Relaxed structures: Fm-3m Rb2O(110) on F-43m GaAs(110)

2 cells of Rb2O(110) on 3 of GaAs(110), with [001] along [1-1-2]; the film is strained by +3.2% and +3.2% in the plane and −2.9% along its normal. The learned potential PET-MAD placed the film on the substrate, for up to three pairs of terminations. DFT then relaxed up to 6 Å on each side of the interface, with the rest of the substrate held and the rest of the film rigid, and the same atoms of each slab alone.

The interface (36 As, 36 Ga, 16 O and 32 Rb atoms), relaxed in r2SCAN+rVV10:
120
Lattice="3.9949 5.6497 0 -7.9899 5.6497 0 0 0 56" pbc="T T F"
As -0.008 1.229 7.251
As -4.003 6.878 7.251
As -0.008 6.878 7.251
Ga -2.005 2.421 7.92
Ga -6 8.071 7.92
Ga -2.005 8.071 7.92
Ga -0.001 0.015 9.404
Ga -3.996 5.665 9.404
Ga -0.001 5.665 9.404
As -5.995 4.246 9.504
As -2 4.246 9.504
As 1.995 4.246 9.504
As -0.001 1.387 11.47
Ga -1.998 2.811 11.502
As -3.996 7.037 11.47
As -0.001 7.037 11.47
Ga -5.993 8.46 11.502
Ga -1.998 8.46 11.502
Ga 0 0 13.484
As -5.992 4.237 13.484
As -1.998 4.237 13.484
As 1.998 4.237 13.484
Ga -3.995 5.65 13.484
Ga 0 5.65 13.484
As 0 1.412 15.481
Ga -1.998 2.825 15.481
Ga 1.998 2.825 15.481
As -3.995 7.062 15.481
As 0 7.062 15.481
Ga -1.998 8.475 15.481
Ga 0 0 17.478
As -5.992 4.237 17.478
As -1.998 4.237 17.478
As 1.998 4.237 17.478
Ga -3.995 5.65 17.478
Ga 0 5.65 17.478
As 0 1.412 19.476
Ga -1.998 2.825 19.476
Ga 1.998 2.825 19.476
As -3.995 7.062 19.476
As 0 7.062 19.476
Ga -1.998 8.475 19.476
Ga 0 0 21.474
As -5.992 4.237 21.474
As -1.998 4.237 21.474
As 1.998 4.237 21.474
Ga -3.995 5.65 21.474
Ga 0 5.65 21.474
As 0 1.412 23.471
Ga -1.998 2.825 23.471
Ga 1.998 2.825 23.471
As -3.995 7.062 23.471
As 0 7.062 23.471
Ga -1.998 8.475 23.471
As -6.008 4.25 25.439
Ga -3.997 5.638 25.434
Ga 0.021 5.62 25.42
Ga -0.014 0.04 25.542
As -1.992 4.219 25.486
As 2.008 4.213 25.495
As -4.023 7.142 27.387
As 0.013 7.089 27.39
Ga -2.001 8.512 27.436
Ga -1.929 2.788 27.495
Ga 1.931 2.862 27.561
As 0.018 1.337 27.65
Ga 0.073 5.21 28.887
Ga -4.034 5.284 28.87
As -1.974 9.714 29.512
As -2.013 4.199 29.569
As 2.009 4.083 29.698
Ga -3.967 11.236 29.805
Rb 0.072 7.474 31.271
O 0.148 0.468 31.511
Rb -0.277 3.066 32.23
Rb -5.079 5.7 32.381
Rb -3.549 8.822 32.396
O -1.065 8.751 33.085
Rb 0.48 0.996 34.771
Rb -1.573 6.82 34.814
O -4.676 6.981 34.806
O -0.398 3.688 34.915
Rb 2.315 3.918 34.881
Rb -3.427 3.991 34.91
Rb -1.562 2.486 37.122
Rb -5.556 5.311 37.122
Rb 0.436 5.311 37.122
O 3.432 5.311 37.122
Rb -3.559 8.136 37.122
O -0.563 8.136 37.122
Rb 0.436 1.074 39.425
Rb -3.559 3.899 39.425
O -0.563 3.899 39.425
Rb 2.433 3.899 39.425
O -4.558 6.724 39.425
Rb -1.562 6.724 39.425
Rb -1.562 2.486 41.728
Rb -5.556 5.311 41.728
Rb 0.436 5.311 41.728
O 3.432 5.311 41.728
Rb -3.559 8.136 41.728
O -0.563 8.136 41.728
Rb 0.436 1.074 44.032
Rb -3.559 3.899 44.032
O -0.563 3.899 44.032
Rb 2.433 3.899 44.032
O -4.558 6.724 44.032
Rb -1.562 6.724 44.032
Rb -1.579 2.459 46.331
Rb -5.574 5.284 46.331
Rb 0.451 5.331 46.333
Rb -3.544 8.156 46.333
O 3.43 5.305 46.518
O -0.565 8.13 46.518
O -0.565 3.891 48.381
O -4.56 6.716 48.381
Rb 0.503 1.162 48.756
Rb 2.383 3.819 48.755
Rb -3.492 3.987 48.756
Rb -1.612 6.644 48.755

The strained slab of Fm-3m Rb2O(110) alone (16 O and 32 Rb atoms), relaxed in r2SCAN+rVV10:
48
Lattice="3.9949 5.6497 0 -7.9899 5.6497 0 0 0 30.24" pbc="T T F"
Rb -1.289 2.437 6.966
Rb -5.652 5.255 7.013
Rb 0.444 5.66 7.037
Rb -3.533 8.23 7.016
O 3.478 5.472 7.353
O -0.767 8.165 7.36
O -0.521 3.944 9.2
Rb -3.551 3.885 9.337
O -4.565 6.739 9.253
Rb 2.432 3.971 9.356
Rb -1.658 6.68 9.45
Rb 0.527 1.162 9.471
Rb -1.561 2.507 11.69
Rb -5.556 5.332 11.69
Rb 0.436 5.332 11.69
O 3.432 5.332 11.69
Rb -3.559 8.157 11.69
O -0.563 8.157 11.69
Rb 0.436 1.095 13.993
Rb -3.559 3.92 13.993
O -0.563 3.92 13.993
Rb 2.434 3.92 13.993
O -4.557 6.744 13.993
Rb -1.561 6.745 13.993
Rb -1.561 2.507 16.297
Rb -5.556 5.332 16.297
Rb 0.436 5.332 16.297
O 3.432 5.332 16.297
Rb -3.559 8.157 16.297
O -0.563 8.157 16.297
Rb 0.436 1.095 18.6
Rb -3.559 3.92 18.6
O -0.563 3.92 18.6
Rb 2.434 3.92 18.6
O -4.557 6.744 18.6
Rb -1.561 6.745 18.6
Rb -1.579 2.48 20.9
Rb -5.574 5.305 20.9
Rb 0.451 5.352 20.901
Rb -3.544 8.177 20.901
O 3.431 5.326 21.086
O -0.564 8.151 21.086
O -0.564 3.912 22.95
O -4.559 6.737 22.95
Rb 0.503 1.183 23.324
Rb 2.383 3.84 23.323
Rb -3.492 4.008 23.324
Rb -1.612 6.665 23.323
